Relaxed structures: Fm-3m SrSe(100) on I4/mmm Ba2SnO4(001)

4 cells of SrSe(100) on 5 of Ba2SnO4(001), with [01-1] along [2-10]; the film is strained by +4.8% and +4.8% in the plane and −1.5% along its normal. The learned potential PET-MAD placed the film on the substrate, for up to three pairs of terminations. DFT then relaxed up to 6 Å on each side of the interface, with the rest of the substrate held and the rest of the film rigid, and the same atoms of each slab alone.

The interface (30 Ba, 60 O, 24 Se, 15 Sn and 24 Sr atoms), relaxed in r2SCAN+rVV10:
153
Lattice="4.1438 8.2876 0 -8.2876 4.1438 0 0 0 50.4" pbc="T T F"
O -0.004 0.004 7.41
O -4.148 4.147 7.41
O -0.004 4.147 7.41
O -4.148 8.291 7.41
O -0.004 8.291 7.41
Ba -2.071 2.072 7.508
Ba -6.215 6.216 7.508
Ba -2.071 6.216 7.508
Ba 2.072 6.216 7.508
Ba -2.071 10.36 7.508
Sn -0.004 0.001 9.45
Sn -4.148 4.145 9.45
Sn -0.004 4.145 9.45
Sn -4.148 8.289 9.45
Sn -0.004 8.289 9.45
O -4.146 2.074 9.453
O -0.002 2.074 9.453
O -6.219 4.144 9.452
O -2.075 4.144 9.452
O 2.069 4.144 9.452
O -4.146 6.217 9.453
O -0.002 6.217 9.453
O -2.075 8.288 9.452
O 2.069 8.288 9.452
O -4.146 10.361 9.453
Ba -2.076 2.071 11.395
Ba -6.22 6.215 11.395
Ba -2.076 6.215 11.395
Ba 2.068 6.215 11.395
Ba -2.076 10.359 11.395
O -0.001 0.005 11.519
O -4.145 4.149 11.519
O -0.001 4.149 11.519
O -4.145 8.292 11.519
O -0.001 8.292 11.519
O -2.072 2.072 14.015
O -6.216 6.216 14.015
O -2.072 6.216 14.015
O 2.072 6.216 14.015
O -2.072 10.359 14.015
Ba 0 0 14.14
Ba -4.144 4.144 14.14
Ba 0 4.144 14.14
Ba -4.144 8.288 14.14
Ba 0 8.288 14.14
O -4.144 2.072 16.086
Sn -2.072 2.072 16.086
O 0 2.072 16.086
O -6.216 4.144 16.086
O -2.072 4.144 16.086
O 2.072 4.144 16.086
Sn -6.216 6.216 16.086
O -4.144 6.216 16.086
Sn -2.072 6.216 16.086
O 0 6.216 16.086
Sn 2.072 6.216 16.086
O -2.072 8.288 16.086
O 2.072 8.288 16.086
O -4.144 10.359 16.086
Sn -2.072 10.359 16.086
Ba 0 0 18.032
Ba -4.144 4.144 18.032
Ba 0 4.144 18.032
Ba -4.144 8.288 18.032
Ba 0 8.288 18.032
O -2.072 2.072 18.157
O -6.216 6.216 18.157
O -2.072 6.216 18.157
O 2.072 6.216 18.157
O -2.072 10.359 18.157
O -8.281 4.148 20.562
O -4.105 4.132 20.688
O 0.006 4.177 20.688
O -4.149 8.248 20.683
O -0.034 8.292 20.685
Ba -2.108 2.1 20.774
Ba -2.07 6.212 20.789
Ba 2.042 6.174 20.773
Ba -6.188 6.251 20.774
Ba -2.03 10.329 20.773
O 0.006 2.081 22.619
O -6.202 4.138 22.619
O 2.062 8.288 22.609
O -4.144 10.346 22.607
Sn -4.142 12.429 22.577
O -2.113 4.134 22.761
Sn -0.039 4.123 22.775
Sn -4.159 4.182 22.774
O 0.009 6.169 22.757
O -4.149 6.256 22.751
Sn 0.021 8.244 22.77
Sn -4.101 8.303 22.766
O -2.025 8.293 22.751
O -4.141 2.07 22.869
O -6.215 8.285 22.863
O 4.139 8.28 24.549
Ba -2.091 1.889 24.646
Ba -6.388 6.234 24.643
Ba -2.072 6.222 24.649
Ba 2.254 6.189 24.643
Ba -2.049 10.532 24.643
O 0.213 8.08 24.847
O -3.935 8.492 24.838
O -0.203 3.93 24.857
O -4.35 4.355 24.852
Se -4.127 2.073 27.631
Sr -0.754 3.348 27.588
Se -8.247 4.153 27.585
Sr -4.939 4.928 27.6
Sr 0.835 7.505 27.612
Se -6.193 8.318 27.631
Sr -3.332 9.128 27.634
Se -2.054 6.229 27.796
Sr -4.115 2.084 30.709
Se -0.991 3.137 30.68
Sr -8.261 4.161 30.655
Se -5.137 5.171 30.683
Se 1.043 7.284 30.686
Sr -6.194 8.298 30.709
Se -3.105 9.317 30.692
Sr -2.048 6.223 30.786
Se -4.118 2.084 33.785
Sr -1.01 3.12 33.785
Se -8.262 4.156 33.785
Sr -5.154 5.192 33.785
Se -2.046 6.228 33.785
Sr 1.062 7.263 33.785
Se -6.19 8.3 33.785
Sr -3.082 9.335 33.785
Sr -4.118 2.084 36.864
Se -1.01 3.12 36.864
Sr -8.262 4.156 36.864
Se -5.154 5.192 36.864
Sr -2.046 6.228 36.864
Se 1.062 7.263 36.864
Sr -6.19 8.3 36.864
Se -3.082 9.335 36.864
Se -4.123 2.084 39.937
Se -8.267 4.156 39.937
Se -2.051 6.228 39.937
Se -6.195 8.3 39.937
Sr -1.003 3.126 39.962
Sr -5.147 5.198 39.962
Sr 1.069 7.269 39.962
Sr -3.075 9.341 39.962
Sr -4.121 2.084 42.949
Sr -8.265 4.156 42.949
Sr -2.049 6.228 42.949
Sr -6.193 8.3 42.949
Se -1.015 3.119 43.034
Se -5.159 5.191 43.034
Se 1.056 7.262 43.034
Se -3.087 9.334 43.034

The strained slab of Fm-3m SrSe(100) alone (24 Se and 24 Sr atoms), relaxed in r2SCAN+rVV10:
48
Lattice="4.1438 8.2876 0 -8.2876 4.1438 0 0 0 28.8" pbc="T T F"
Se -4.121 2.086 6.691
Se -8.265 4.154 6.69
Se -2.047 6.228 6.694
Se -6.191 8.3 6.691
Sr -1.009 3.118 6.776
Sr -5.153 5.191 6.776
Sr 1.065 7.262 6.776
Sr -3.081 9.336 6.777
Sr -4.115 2.085 9.759
Se -1.01 3.121 9.788
Sr -8.258 4.157 9.761
Se -5.155 5.192 9.789
Sr -2.043 6.229 9.757
Se 1.062 7.266 9.788
Sr -6.187 8.301 9.759
Se -3.083 9.338 9.788
Se -4.115 2.084 12.861
Sr -1.007 3.119 12.861
Se -8.259 4.155 12.861
Sr -5.151 5.191 12.861
Se -2.043 6.227 12.861
Sr 1.064 7.263 12.861
Se -6.187 8.299 12.861
Sr -3.079 9.335 12.861
Sr -4.115 2.084 15.94
Se -1.007 3.119 15.94
Sr -8.259 4.155 15.94
Se -5.151 5.191 15.94
Sr -2.043 6.227 15.94
Se 1.064 7.263 15.94
Sr -6.187 8.299 15.94
Se -3.079 9.335 15.94
Se -4.12 2.084 19.013
Sr -1 3.126 19.038
Se -8.264 4.156 19.013
Sr -5.144 5.197 19.038
Se -2.048 6.228 19.013
Sr 1.071 7.269 19.038
Se -6.192 8.299 19.013
Sr -3.072 9.341 19.038
Sr -4.118 2.084 22.025
Sr -8.262 4.156 22.025
Sr -2.046 6.228 22.025
Sr -6.19 8.3 22.025
Se -1.013 3.118 22.11
Se -5.156 5.19 22.11
Se 1.059 7.262 22.11
Se -3.084 9.334 22.11
